Relaxed structures from a DFT study of interstitial C near the interface of SiO2 on 4H-SiC(11-20)

They can include metastable forms and reference structures, such as a clean host or a free molecule. Learned potentials proposed many of the starting structures, and made any amorphous part.

A periodic cell (C161H8O114Si212, charge -1, net moment 1 μB), relaxed in HSE06:
495
Lattice="10.6618 10.0772 0 -10.6618 10.0772 0 0.455 0.5969 26.1351" pbc="T T T"
C 8.092 12.193 0.544
C -4.256 9.527 0.629
C 6.409 9.518 0.621
Si -7.876 10.233 0.648
Si 2.794 10.233 0.637
C -2.568 12.197 0.552
C 2.821 12.155 0.597
Si 4.563 5.183 0.736
C -6.119 7.079 0.66
C 4.541 7.073 0.661
C -0.619 7.227 0.743
Si -4.326 7.625 0.672
Si 6.336 7.619 0.676
Si -2.553 10.293 0.737
Si 8.11 10.288 0.731
C -7.878 12.157 0.65
Si 4.566 15.267 0.733
Si 0.994 2.64 0.816
C 0.923 4.536 0.809
C -4.331 4.599 0.839
Si -0.749 5.359 0.807
C -9.594 9.515 0.767
C 1.072 9.517 0.759
Si 1.019 12.716 0.781
Si -4.342 12.808 0.79
Si 6.322 12.806 0.788
C 0.93 14.612 0.791
C -4.333 14.677 0.841
Si -0.744 15.432 0.806
C -0.618 17.3 0.751
Si 1.166 7.673 0.903
Si 1.167 17.749 0.905
Si 0.119 0.171 2.241
Si -1.655 2.73 2.158
C -3.394 7.112 2.227
C 7.268 7.107 2.229
Si -1.619 7.776 2.241
C -6.993 9.617 2.209
C 3.672 9.615 2.199
C -1.652 9.661 2.242
C 9.009 9.658 2.239
Si -5.219 10.227 2.179
Si 5.445 10.224 2.169
Si 0.122 10.251 2.232
Si -6.977 12.747 2.218
Si 3.694 12.745 2.194
Si -1.646 12.808 2.155
C 3.682 14.63 2.248
Si -1.619 17.849 2.245
C 0.099 2.054 2.294
C -1.641 4.623 2.283
C 3.679 4.553 2.257
Si -3.416 5.228 2.325
Si 1.907 5.165 2.308
Si -6.945 7.714 2.256
Si 3.716 7.711 2.256
C -5.211 12.115 2.273
C 0.114 12.134 2.267
C 5.456 12.113 2.268
C -1.638 14.699 2.284
Si 1.91 15.24 2.298
Si -3.415 15.302 2.327
C 1.981 7.034 2.38
C 1.983 17.11 2.38
C -4.307 9.618 3.734
C 6.357 9.615 3.726
Si 2.801 10.244 3.75
C 2.792 12.136 3.74
C -2.532 12.166 3.73
C 8.127 12.165 3.731
Si 1.008 2.68 3.815
C -4.314 4.573 3.821
C 1.015 4.561 3.831
Si -0.751 5.215 3.816
Si 4.579 5.2 3.794
C -6.048 7.1 3.776
C -0.745 7.116 3.783
C 4.614 7.098 3.777
Si -4.282 7.735 3.771
Si 1.037 7.722 3.83
Si 6.381 7.732 3.773
C -9.634 9.609 3.772
C 1.028 9.61 3.763
Si -7.863 10.245 3.763
Si -2.537 10.274 3.771
Si 8.125 10.272 3.768
C -7.873 12.136 3.764
Si -4.314 12.759 3.796
Si 1.011 12.758 3.796
Si 6.347 12.759 3.791
C -4.313 14.649 3.825
C 1.017 14.639 3.822
Si -0.75 15.291 3.817
Si 4.578 15.278 3.787
C -0.744 17.192 3.787
Si 1.037 17.797 3.832
Si 0.136 0.167 5.316
C 0.129 2.057 5.338
Si -1.643 2.693 5.299
C -1.64 4.58 5.334
C 3.691 4.573 5.325
Si -3.415 5.209 5.34
Si 1.919 5.203 5.346
C -3.403 7.105 5.309
C 1.929 7.098 5.345
C 7.259 7.103 5.311
Si -6.958 7.724 5.312
Si -1.633 7.736 5.317
Si 3.706 7.723 5.312
C -6.969 9.613 5.298
C -1.646 9.626 5.302
C 3.693 9.611 5.282
C 9.018 9.624 5.3
Si -5.196 10.245 5.295
Si 0.136 10.246 5.307
Si 5.467 10.243 5.285
C -5.197 12.137 5.325
C 0.128 12.135 5.316
C 5.464 12.136 5.315
Si -6.975 12.76 5.309
Si -1.644 12.77 5.3
Si 3.687 12.76 5.29
C -1.64 14.657 5.336
C 3.691 14.651 5.316
Si -3.415 15.284 5.346
Si 1.918 15.281 5.34
C 1.929 17.176 5.348
Si -1.633 17.81 5.321
C -6.068 7.101 6.838
C -0.738 7.106 6.844
C 4.595 7.098 6.84
Si -4.295 7.729 6.844
Si 6.368 7.726 6.846
C -9.632 9.614 6.849
C -4.304 9.616 6.834
C 1.027 9.614 6.835
C 6.361 9.614 6.822
Si -7.856 10.244 6.845
Si 2.805 10.243 6.825
Si 8.134 10.248 6.84
Si -2.529 10.252 6.846
C -7.86 12.138 6.844
C -2.532 12.144 6.841
C 2.8 12.139 6.819
C 8.132 12.142 6.836
Si 1.023 12.763 6.848
C -0.738 17.182 6.85
Si 1.025 2.685 6.871
C -4.301 4.576 6.863
C 1.03 4.573 6.871
Si -0.743 5.21 6.861
Si 4.588 5.205 6.862
Si 1.039 7.728 6.866
Si -4.306 12.763 6.865
Si 6.355 12.762 6.853
C -4.301 14.652 6.871
C 1.03 14.652 6.864
Si -0.744 15.285 6.866
Si 4.587 15.283 6.852
Si 1.037 17.803 6.871
C 3.696 9.611 8.347
C 0.138 2.061 8.406
Si -1.637 2.687 8.382
C -1.63 4.576 8.384
C 3.702 4.572 8.395
Si -3.405 5.208 8.392
Si 1.93 5.205 8.4
C -3.399 7.104 8.372
C 1.934 7.098 8.386
C 7.261 7.101 8.377
Si -6.956 7.724 8.375
Si -1.626 7.733 8.377
Si 3.709 7.725 8.379
C -6.964 9.612 8.377
C -1.639 9.62 8.376
C 9.028 9.616 8.371
Si -5.189 10.247 8.383
Si 5.469 10.243 8.367
Si 0.14 10.25 8.377
C -5.192 12.139 8.401
C 0.134 12.142 8.369
C 5.469 12.139 8.379
Si -6.967 12.762 8.385
Si -1.638 12.765 8.392
Si 3.691 12.761 8.362
C -1.631 14.654 8.391
C 3.701 14.652 8.379
Si -3.405 15.284 8.402
Si 1.926 15.284 8.398
C 1.932 17.18 8.393
Si -1.627 17.804 8.386
Si 0.141 20.322 8.391
Si 1.031 2.683 9.95
C -4.288 4.574 9.922
C 1.043 4.569 9.931
Si -0.729 5.208 9.909
Si 4.602 5.205 9.934
C -6.055 7.096 9.891
C -0.723 7.103 9.898
C 4.604 7.094 9.904
Si -4.284 7.729 9.907
Si 1.051 7.733 9.915
Si 6.374 7.727 9.916
C -9.628 9.617 9.924
C -4.299 9.617 9.917
C 1.028 9.617 9.899
C 6.362 9.615 9.895
Si -7.85 10.24 9.923
Si 2.806 10.24 9.89
Si 8.133 10.243 9.907
Si -2.522 10.254 9.923
C -7.854 12.133 9.913
C -2.529 12.144 9.935
C 2.801 12.135 9.871
C 8.132 12.139 9.911
Si -4.299 12.764 9.949
Si 1.026 12.765 9.908
Si 6.354 12.759 9.926
C -4.289 14.65 9.936
C 1.043 14.656 9.924
Si -0.733 15.282 9.923
Si 4.596 15.278 9.918
C -0.73 17.18 9.913
Si 1.045 17.801 9.931
Si -1.647 2.683 11.449
C -1.614 4.572 11.437
C -3.363 7.104 11.427
C 1.949 7.088 11.432
C 7.272 7.104 11.447
Si -6.937 7.707 11.425
Si -1.598 7.748 11.422
Si 3.722 7.726 11.444
C -1.632 9.63 11.45
C 3.689 9.605 11.392
C 9.025 9.622 11.433
Si 5.45 10.241 11.437
C 0.137 12.158 11.418
Si 3.68 12.748 11.412
Si -6.961 12.757 11.447
C 3.713 14.638 11.443
Si -1.614 17.81 11.45
C 0.123 2.067 11.501
C 3.72 4.563 11.471
Si -3.393 5.205 11.451
Si 1.956 5.202 11.455
C -6.956 9.598 11.457
Si -5.187 10.253 11.464
Si 0.155 10.266 11.453
C -5.183 12.143 11.499
C 5.461 12.141 11.451
Si -1.626 12.763 11.486
C -1.616 14.656 11.45
Si -3.391 15.286 11.469
Si 1.941 15.275 11.47
C 1.949 17.176 11.454
Si 0.134 20.323 11.461
Si -0.689 5.225 12.929
C -5.98 7.031 12.893
C -0.689 7.105 12.944
Si -4.245 7.743 12.942
C -7.907 12.098 12.914
C 2.755 12.102 12.86
Si 1.033 2.7 13.043
C -4.264 4.57 13.002
C 1.095 4.588 13.012
Si 4.618 5.194 13.024
C 4.596 7.075 12.976
Si 1.098 7.748 12.957
Si 6.354 7.753 12.965
C -4.307 9.63 12.994
C 1.044 9.596 12.95
C 6.336 9.637 12.956
Si -7.877 10.218 12.988
Si 2.817 10.216 12.982
Si 8.087 10.226 12.959
Si -2.514 10.265 13.008
C 8.095 12.131 12.977
Si 1.022 12.741 13.007
Si 6.329 12.755 13.014
C -4.268 14.656 13.02
C 1.087 14.678 13.022
Si 4.605 15.224 12.996
Si -0.694 15.301 12.961
C -0.703 17.192 12.978
Si 1.081 17.807 13.003
C 1.016 19.689 12.997
C -2.513 12.154 13.071
Si -4.274 12.769 13.064
Si -1.675 2.72 14.423
Si -6.794 7.661 14.386
Si -1.608 7.75 14.412
C 3.699 9.624 14.417
C 8.997 9.572 14.437
C 0.17 12.06 14.431
Si -7.058 12.648 14.434
Si 3.553 12.638 14.405
C -1.6 4.624 14.459
Si -3.368 5.29 14.48
Si 2.05 5.254 14.523
C 2.017 7.118 14.514
C -3.335 7.152 14.506
C 7.258 7.165 14.503
Si 3.753 7.856 14.501
C -6.927 9.505 14.484
C -1.58 9.572 14.476
Si 5.371 10.22 14.527
Si 10.706 10.211 14.489
Si 0.167 10.265 14.481
C 5.355 12.125 14.519
Si -1.458 12.797 14.541
C -1.59 14.7 14.479
Si -3.347 15.378 14.489
C 2.081 17.258 14.528
Si -1.647 17.8 14.488
C 0.067 2.032 14.579
C 3.762 4.464 14.594
Si -5.189 10.208 14.572
C -5.272 12.104 14.573
C 3.728 14.565 14.566
Si 1.981 15.356 14.586
H 8.485 9.938 15.334
H -2.08 9.919 15.387
H -7.755 12.134 15.63
H 2.898 12.211 15.643
O -0.622 6.971 15.745
O -5.872 7.252 15.71
O -4.232 5.012 15.833
O 1.032 4.963 15.78
O 4.712 7.332 15.775
O 0.717 9.314 15.766
O -7.58 9.447 15.795
O -4.432 9.448 15.827
O 6.203 9.491 15.773
O 5.519 12.761 15.818
O -4.207 15.071 15.847
O 0.94 15.084 15.825
O -0.897 17.078 15.791
O 0.589 19.56 15.841
Si -0.558 5.227 15.851
Si -4.345 7.806 15.95
Si 1.024 7.762 15.915
O -5.16 12.742 15.878
Si -0.646 15.465 15.88
Si 1.786 18.474 15.941
O 0.34 2.419 15.975
Si 6.26 7.859 15.951
O 8.464 12.44 15.955
Si -5.634 14.334 16.002
Si 4.991 14.325 15.956
O -2.031 12.496 16.084
Si -0.963 2.801 16.927
O -1.016 4.439 17.188
O -1.231 14.812 17.245
C 0.798 11.613 17.339
O 1.649 17.701 17.345
O 1.377 7.282 17.397
O -3.698 7.439 17.396
O 6.901 7.517 17.415
Si -1.333 13.2 17.355
O 4.374 14.631 17.408
O 4.467 4.565 17.476
O 1.901 11.261 17.547
O 0.257 12.776 17.624
O -0.962 2.108 18.347
O -2.114 12.796 18.677
Si 1.642 7.694 18.938
Si -3.519 8.071 18.883
Si 7.089 8.11 18.911
O -2.094 8.841 18.924
Si 1.661 17.905 18.941
O 3.211 8.044 19.034
O 8.518 8.88 19.008
Si -6.139 14.293 19.04
Si 4.508 14.332 18.976
O -4.844 8.968 19.106
O 5.764 9.01 19.171
O -7.441 8.106 19.258
O 0.564 8.839 19.314
O 4.039 12.849 19.32
O -6.982 12.966 19.299
O 0.541 19.02 19.305
O 6.052 14.467 19.419
O -4.624 14.065 19.536
O -6.832 10.493 19.576
O 3.614 10.402 19.679
Si -6.272 9.031 19.845
Si 4.282 8.977 19.805
O 3.619 15.36 19.823
Si -1.373 2.143 19.905
O 3.809 5.374 19.906
O 1.411 6.442 19.945
Si -0.872 9.276 19.904
O 1.334 16.603 19.851
Si -0.897 19.304 19.994
O -3.452 7.049 20.117
O 7.146 7.037 20.118
O -0.967 10.864 20.05
Si -1.651 12.3 20.132
O 7.747 12.603 20.098
Si -7.434 11.78 20.262
Si 3.263 11.821 20.261
O 1.688 12.14 20.288
O 1.622 1.778 20.36
O 9.592 10.755 20.449
Si 6.841 13.802 20.662
O -0.494 3.186 20.766
Si 2.502 5.627 20.827
O -0.582 13.286 20.824
Si 2.401 15.8 20.776
O -3.046 12.359 20.94
Si -3.941 13.707 20.96
Si 0.977 2.889 21.344
O 1.827 4.26 21.334
Si 0.929 13.094 21.332
O -2.941 4.873 21.363
O 4.393 8.555 21.358
O -6.084 8.673 21.408
O -0.988 8.68 21.39
O 1.641 14.541 21.425
O -3.02 14.941 21.397
O -0.932 18.526 21.4
Si -3.473 6.372 21.582
Si -3.518 16.454 21.591
O -6.964 11.809 21.803
O 3.704 11.867 21.817
O 5.819 13.3 21.78
O 3.035 16.685 21.984
O 3.006 6.466 22.119
O -5.086 13.515 22.058
O -4.981 6.419 22.175
O 5.651 6.42 22.204
Si 4.344 7.337 22.407
Si -6.262 7.39 22.377
O -2.488 7.052 22.661
Si 4.985 12.275 22.682
O -2.548 17.106 22.703
Si -1.687 8.441 22.813
Si -5.784 12.267 22.78
O 0.994 12.403 22.808
Si -1.674 18.453 22.823
O 0.996 2.295 22.855
O -4.788 11.044 23.027
O 5.882 10.989 23.014
O -2.734 9.595 23.191
O 7.986 9.592 23.154
O -6.296 7.906 23.904
O 4.358 7.916 23.908
Si 7.177 10.741 23.947
O -0.536 8.336 23.953
Si -3.505 10.776 23.966
O -2.59 12.111 23.987
O 8.051 12.109 23.962
O -0.538 18.369 23.979
O -0.647 3.769 24.081
O 4.527 12.976 24.052
O -0.627 13.857 24.091
Si 0.831 3.144 24.215
O -6.318 12.785 24.189
Si 0.853 13.222 24.188
O 2.176 4.056 24.401
O 2.222 14.102 24.367
O -3.079 4.568 24.466
O -3.072 14.64 24.472
Si -2.04 3.303 24.78
Si -2.018 13.389 24.794
Si 3.637 13.741 25.14
Si 3.568 3.657 25.204
Si -6.717 8.353 25.389
Si 3.944 8.353 25.392
Si -0.364 8.991 25.415
O -4.203 10.495 25.424
O 6.473 10.467 25.406
Si -0.367 19.059 25.423
Si -2.897 5.792 25.538
O -3.22 7.41 25.48
O 7.441 7.409 25.483
O -6.807 9.988 25.508
O 3.861 9.988 25.499
O 9.142 10.114 25.545
O 4.32 15.165 25.549
Si -2.899 15.869 25.539
O 4.318 5.061 25.555
O 0.964 9.959 25.551
O -1.519 10.118 25.554
O 0.957 20.036 25.558
O 0.739 2.46 25.68
O -1.289 5.648 25.707
O 2.461 7.743 25.721
O 0.762 12.531 25.652
O -1.292 15.726 25.71
O 2.461 17.823 25.719
H -4.656 12.98 25.753
H 6.009 12.973 25.753
H 1.9 5.525 26.069
H 1.908 15.607 26.054

A periodic cell (C161H8O114Si212, charge -2), relaxed in HSE06:
495
Lattice="10.6618 10.0772 0 -10.6618 10.0772 0 0.455 0.5969 26.1351" pbc="T T T"
C -2.575 12.2 0.549
C 8.095 12.201 0.55
C -4.257 9.526 0.625
C 6.402 9.53 0.617
Si -7.873 10.233 0.632
Si 2.786 10.235 0.643
C -7.848 12.156 0.585
C 2.784 12.161 0.649
Si 4.556 5.192 0.733
C -6.123 7.081 0.67
C 4.537 7.081 0.667
Si -4.331 7.627 0.681
Si 6.329 7.63 0.676
Si -2.557 10.295 0.737
Si 8.106 10.295 0.731
Si 1.01 2.637 0.763
C 0.924 4.535 0.779
C -4.337 4.605 0.845
Si -0.75 5.36 0.803
C -0.622 7.23 0.752
C -9.595 9.517 0.755
C 1.066 9.521 0.766
Si 0.992 12.718 0.81
Si -4.346 12.812 0.789
Si 6.321 12.812 0.795
C 0.917 14.615 0.806
C -4.341 14.681 0.839
Si 4.561 15.271 0.75
Si -0.755 15.438 0.813
C -0.623 17.306 0.752
Si 1.163 7.678 0.907
Si 1.162 17.752 0.907
Si 0.117 0.175 2.229
Si -1.648 2.734 2.152
C 3.674 4.554 2.247
C -3.398 7.113 2.232
C 7.262 7.115 2.228
Si -1.623 7.777 2.247
C -6.997 9.62 2.199
C 3.666 9.62 2.202
C -1.657 9.663 2.241
C 9.005 9.664 2.237
Si -5.223 10.229 2.173
Si 5.439 10.231 2.171
Si 0.115 10.252 2.24
Si -6.976 12.747 2.19
Si -1.66 12.812 2.161
Si 3.682 12.75 2.219
Si -1.624 17.855 2.247
C 0.112 2.059 2.256
C -1.641 4.626 2.281
Si -3.418 5.23 2.33
Si 1.902 5.164 2.293
Si -6.951 7.717 2.261
Si 3.712 7.716 2.26
C -5.213 12.117 2.268
C 0.094 12.136 2.288
C 5.448 12.119 2.273
C 3.674 14.634 2.262
C -1.648 14.703 2.287
Si 1.902 15.245 2.31
Si -3.424 15.309 2.327
C 1.977 7.035 2.379
C 1.976 17.114 2.383
C -4.312 9.62 3.728
C 6.352 9.621 3.726
C -7.875 12.139 3.737
C -2.542 12.169 3.731
C 8.127 12.17 3.724
Si 1.006 2.683 3.789
C -4.317 4.576 3.825
C 1.012 4.564 3.817
Si -0.754 5.217 3.817
Si 4.571 5.203 3.789
C -6.053 7.103 3.779
C -0.749 7.119 3.786
C 4.609 7.102 3.777
Si -4.287 7.736 3.776
Si 1.033 7.723 3.831
Si 6.375 7.737 3.774
C -9.64 9.612 3.761
C 1.022 9.613 3.766
Si -7.868 10.248 3.753
Si 2.795 10.248 3.757
Si -2.543 10.276 3.77
Si 8.122 10.277 3.769
C 2.783 12.14 3.758
Si -4.322 12.763 3.793
Si 1.003 12.761 3.813
Si 6.344 12.763 3.796
C 1.009 14.642 3.831
C -4.32 14.653 3.822
Si -0.758 15.296 3.822
Si 4.574 15.282 3.799
C -0.75 17.196 3.788
Si 1.031 17.801 3.834
Si 0.131 0.171 5.309
C 0.125 2.061 5.308
Si -1.648 2.695 5.296
C -1.645 4.583 5.334
C 3.686 4.576 5.316
Si -3.419 5.21 5.348
Si 1.913 5.207 5.34
C -3.408 7.107 5.31
C 1.924 7.101 5.344
C 7.254 7.108 5.31
Si -6.964 7.727 5.315
Si -1.638 7.736 5.321
Si 3.7 7.727 5.315
C -6.976 9.615 5.288
C -1.652 9.628 5.298
C 3.688 9.615 5.285
C 9.012 9.628 5.298
Si -5.202 10.247 5.29
Si 0.129 10.248 5.312
Si 5.462 10.247 5.29
C -5.204 12.139 5.317
C 0.12 12.138 5.332
C 5.459 12.14 5.319
Si -6.981 12.763 5.293
Si -1.651 12.774 5.301
Si 3.681 12.763 5.305
C -1.647 14.661 5.337
C 3.686 14.654 5.325
Si -3.422 15.289 5.346
C 1.922 17.178 5.348
Si -1.639 17.815 5.325
Si 1.912 15.283 5.351
Si 1.018 2.688 6.843
C -6.073 7.102 6.838
C -0.743 7.108 6.844
C 4.59 7.103 6.84
Si -4.3 7.729 6.848
C -9.638 9.616 6.838
C -4.31 9.617 6.826
C 1.021 9.619 6.837
C 6.355 9.618 6.824
Si -7.863 10.247 6.836
Si 2.8 10.247 6.831
Si -2.536 10.252 6.841
Si 8.129 10.252 6.845
C -7.866 12.141 6.822
C -2.538 12.146 6.834
C 2.793 12.142 6.831
C 8.124 12.146 6.831
C -4.306 4.578 6.87
C 1.025 4.577 6.861
Si -0.748 5.211 6.867
Si 4.581 5.209 6.858
Si 1.033 7.73 6.868
Si 6.362 7.731 6.85
Si -4.313 12.767 6.858
Si 1.017 12.765 6.869
Si 6.349 12.765 6.862
C -4.308 14.655 6.867
C 1.023 14.654 6.874
Si -0.75 15.29 6.87
Si 4.582 15.285 6.864
C -0.745 17.186 6.852
Si 1.031 17.806 6.873
C 3.69 9.616 8.348
C 0.13 2.064 8.357
Si -1.645 2.687 8.383
C -1.635 4.577 8.39
C 3.695 4.576 8.383
Si -3.408 5.207 8.405
Si 1.921 5.211 8.399
C -3.405 7.104 8.373
C 1.928 7.106 8.385
C 7.255 7.106 8.379
Si -6.962 7.725 8.378
Si -1.631 7.729 8.381
Si 3.702 7.729 8.382
C -6.971 9.613 8.365
C -1.645 9.62 8.365
C 9.021 9.62 8.371
Si -5.199 10.246 8.376
Si 5.465 10.248 8.376
Si 0.131 10.25 8.381
C -5.199 12.141 8.385
C 0.125 12.144 8.398
C 5.46 12.143 8.388
Si -6.975 12.764 8.368
Si -1.647 12.77 8.385
Si 3.684 12.764 8.375
C -1.638 14.658 8.391
C 3.696 14.654 8.391
Si -3.414 15.289 8.403
Si 1.922 15.285 8.41
C 1.925 17.179 8.393
Si -1.633 17.81 8.394
Si 0.136 20.327 8.383
Si 1.019 2.688 9.897
C -4.289 4.576 9.937
C 1.038 4.577 9.92
Si -0.736 5.204 9.93
Si 4.586 5.209 9.93
C -6.059 7.096 9.89
C -0.73 7.102 9.896
C 4.595 7.099 9.904
Si -4.287 7.726 9.915
Si 1.04 7.731 9.921
Si 6.366 7.733 9.922
C -9.634 9.616 9.91
C -4.307 9.617 9.905
C 1.018 9.623 9.9
C 6.356 9.62 9.9
Si -7.862 10.242 9.911
Si -2.533 10.248 9.907
Si 2.8 10.245 9.893
Si 8.132 10.249 9.92
C -7.864 12.135 9.879
C -2.541 12.144 9.912
C 2.789 12.141 9.886
C 8.123 12.142 9.91
Si -4.315 12.766 9.935
Si 1.019 12.767 9.946
Si 6.352 12.761 9.942
C -4.3 14.653 9.93
C 1.036 14.655 9.94
Si -0.74 15.291 9.926
Si 4.6 15.28 9.933
C -0.736 17.183 9.92
Si 1.04 17.808 9.932
C 0.127 2.075 11.388
C -3.367 7.1 11.43
C 1.936 7.097 11.435
Si -6.937 7.708 11.428
Si -1.602 7.728 11.434
Si 3.706 7.731 11.448
C -6.962 9.595 11.439
C -1.645 9.623 11.426
C 3.679 9.615 11.389
C 9.027 9.621 11.438
Si 5.448 10.249 11.449
Si 0.133 10.256 11.449
Si -6.991 12.757 11.425
Si 3.682 12.758 11.423
C -1.629 14.662 11.447
C 1.948 17.172 11.448
Si -1.642 2.675 11.463
C -1.609 4.572 11.461
C 3.703 4.565 11.455
Si -3.38 5.198 11.477
Si 1.933 5.2 11.47
C 7.264 7.108 11.45
Si -5.203 10.246 11.452
C -5.211 12.14 11.468
C 5.453 12.148 11.471
C 0.11 12.16 11.493
Si -1.657 12.777 11.451
C 3.72 14.644 11.465
Si -3.41 15.295 11.468
Si 1.948 15.285 11.477
Si -1.618 17.82 11.467
Si 0.136 20.342 11.46
C -5.972 7.035 12.894
C 1.021 9.614 12.946
C -7.928 12.092 12.874
C 2.736 12.12 12.871
Si 0.976 2.653 12.99
C -4.232 4.577 13.04
C 1.089 4.578 13.022
Si -0.684 5.198 12.999
Si 4.58 5.2 13.015
C -0.706 7.096 12.951
C 4.578 7.08 12.975
Si -4.231 7.725 12.963
Si 1.07 7.737 12.97
Si 6.339 7.759 12.969
C -4.323 9.623 12.981
C 6.339 9.636 12.957
Si -7.89 10.22 12.971
Si -2.548 10.249 12.962
Si 2.807 10.225 12.976
Si 8.102 10.232 12.981
C -2.58 12.141 12.974
C 8.093 12.122 12.986
Si -4.34 12.778 13.028
Si 1.033 12.803 13.038
Si 6.359 12.761 13.04
C -4.296 14.662 13.012
C 1.085 14.701 13.037
Si 4.64 15.234 13.02
Si -0.71 15.313 12.963
C -0.707 17.189 13
Si 1.084 17.819 12.997
C 1.025 19.67 12.976
C 0.057 1.958 14.336
Si -6.778 7.679 14.384
C -1.61 9.604 14.418
C 3.7 9.631 14.387
Si -7.12 12.655 14.406
Si 3.569 12.663 14.396
Si -1.671 12.803 14.42
Si -1.588 2.63 14.467
C -1.526 4.539 14.524
C -3.316 7.144 14.529
C 1.978 7.155 14.534
C 7.239 7.166 14.504
Si -1.578 7.758 14.462
Si 3.716 7.86 14.501
C -6.925 9.518 14.468
C 9.006 9.556 14.458
Si 0.133 10.215 14.476
Si 5.372 10.217 14.516
Si 10.717 10.272 14.47
C -5.314 12.117 14.549
C 5.348 12.123 14.532
C -1.63 14.686 14.466
Si -3.39 15.39 14.491
C 2.101 17.278 14.509
Si -1.655 17.796 14.524
C 3.719 4.476 14.567
Si -3.28 5.26 14.552
Si 1.992 5.278 14.558
Si -5.199 10.221 14.56
C 0.084 12.117 14.569
C 3.737 14.581 14.589
Si 2.007 15.404 14.582
H -2.108 9.948 15.331
H 8.502 9.939 15.353
H -7.787 12.143 15.619
H 2.808 12.265 15.586
O -5.863 7.269 15.713
O -0.639 7.283 15.748
O -4.237 4.991 15.849
O 4.684 7.34 15.774
O -7.578 9.465 15.78
O -4.43 9.466 15.81
O 0.789 9.462 15.785
O 6.182 9.486 15.776
O -5.191 12.763 15.847
O -4.256 15.085 15.846
O 0.962 15.152 15.805
O -0.976 16.999 15.845
O 0.569 19.523 15.817
O 1.063 5.057 15.902
Si 0.917 7.831 15.921
Si 6.234 7.855 15.948
O -2.188 12.413 15.948
O 8.273 12.387 15.917
O 5.447 12.734 15.856
Si -0.645 15.4 15.889
Si 1.791 18.492 15.918
Si -4.33 7.821 15.955
O 0.347 12.537 15.951
Si -5.693 14.346 15.962
Si 4.999 14.322 15.987
Si -0.45 4.548 16.098
O -0.114 3.07 16.843
Si -0.956 12.898 16.909
Si -1.695 3.01 17.219
O -1.725 4.691 17.195
O 3.222 10.253 17.2
O -1.048 14.511 17.199
O 1.694 17.691 17.317
O 4.335 4.587 17.406
O 1.394 7.43 17.406
O -3.724 7.504 17.431
O 6.873 7.495 17.415
C 2.531 11.1 17.452
O 4.456 14.58 17.486
O -0.948 12.169 18.32
O 8.558 12.379 18.57
Si 1.624 7.787 18.948
Si -3.508 8.104 18.918
Si 7.084 8.093 18.903
Si 1.714 17.852 18.91
O 8.537 8.82 18.983
O -2.091 8.895 19
Si 4.593 14.263 19.049
Si -6.18 14.393 18.973
O 3.203 8.09 19.124
O -7.398 8.086 19.25
O -4.82 9.011 19.195
O 5.779 9.024 19.155
O 0.577 8.964 19.344
O -6.773 12.961 19.335
O 0.567 18.923 19.319
O 3.944 12.85 19.409
O -4.624 14.431 19.385
O 6.139 14.183 19.518
O -6.887 10.492 19.605
O 3.667 5.394 19.842
O 1.432 16.506 19.778
Si 4.338 8.952 19.871
Si -6.279 9.051 19.87
O 3.719 10.4 19.887
Si -1.355 12.238 19.872
O 3.806 15.381 19.896
O 1.335 6.552 19.966
Si -0.865 9.258 20.008
Si -0.876 19.271 19.951
O -3.437 7.037 20.127
Si 9.014 12.188 20.095
O -2.908 12.59 20.067
O 7.103 7.065 20.151
O 1.664 1.9 20.281
O 9.676 10.756 20.279
Si -7.396 11.832 20.264
O 1.661 12.023 20.341
Si 3.251 11.804 20.389
O -1.031 10.788 20.456
Si -3.815 13.789 20.624
O -0.565 3.174 20.651
O -0.513 13.321 20.724
Si 2.41 5.686 20.809
Si 2.497 15.766 20.756
O 7.639 12.395 20.905
Si 6.765 13.746 20.95
Si 0.907 2.936 21.256
O 1.685 4.346 21.315
Si 0.955 13.081 21.33
O -2.94 14.945 21.32
O -0.938 8.474 21.41
O 4.535 8.467 21.392
O -6.142 8.713 21.445
O 1.763 14.475 21.378
O -0.96 18.572 21.399
O -2.986 4.882 21.462
Si -3.497 6.395 21.604
Si -3.515 16.421 21.594
O -4.839 13.284 21.742
O -6.964 11.871 21.821
O 3.625 11.9 21.953
O 5.591 13.517 22.01
O 3.01 16.693 21.989
O 3.003 6.459 22.111
O 5.66 6.286 22.244
O -5.015 6.454 22.159
Si 4.378 7.256 22.432
Si -6.294 7.41 22.384
O -2.555 7.058 22.732
Si -5.671 12.288 22.673
O -2.562 17.109 22.701
O 0.924 2.32 22.768
Si -1.674 8.4 22.832
Si 4.908 12.308 22.808
O 0.955 12.435 22.823
Si -1.7 18.465 22.818
O -4.778 11.008 23.025
O 5.888 11.058 23.008
O -2.673 9.616 23.162
O 7.959 9.602 23.151
O -6.307 7.892 23.92
O 4.373 7.868 23.926
Si 7.173 10.768 23.944
O -0.535 8.306 23.983
Si -3.482 10.762 23.956
O -2.601 12.124 23.967
O 8.077 12.113 23.983
O -6.123 13.006 24.036
O -0.561 18.376 23.974
O -0.637 3.795 24.086
O -0.643 13.882 24.107
Si 0.836 3.139 24.156
O 4.459 12.853 24.235
Si 0.833 13.243 24.207
O 2.216 4.004 24.33
O 2.204 14.121 24.388
O -3.081 4.566 24.478
O -3.084 14.651 24.469
Si -2.024 3.316 24.793
Si -2.037 13.396 24.79
Si 3.628 3.668 25.126
Si 3.586 13.749 25.216
Si -6.721 8.348 25.397
Si 3.942 8.348 25.395
Si -0.369 8.991 25.428
O -4.19 10.483 25.412
O 6.466 10.478 25.4
Si -0.374 19.059 25.42
O 4.299 5.095 25.549
Si -2.906 5.798 25.541
O -3.229 7.416 25.487
O 7.43 7.418 25.482
O -6.804 9.984 25.497
O 3.852 9.986 25.502
O 9.139 10.117 25.548
Si -2.909 15.878 25.539
O 0.956 20.028 25.547
O 0.757 2.453 25.627
O 0.955 9.966 25.558
O -1.523 10.122 25.551
O 4.303 15.167 25.573
O -1.299 5.659 25.708
O 2.454 7.75 25.721
O 0.746 12.543 25.667
O -1.303 15.739 25.716
O 2.456 17.819 25.726
H -4.658 12.979 25.753
H 6.017 12.976 25.761
H 1.901 5.534 26.044
H 1.894 15.607 26.068
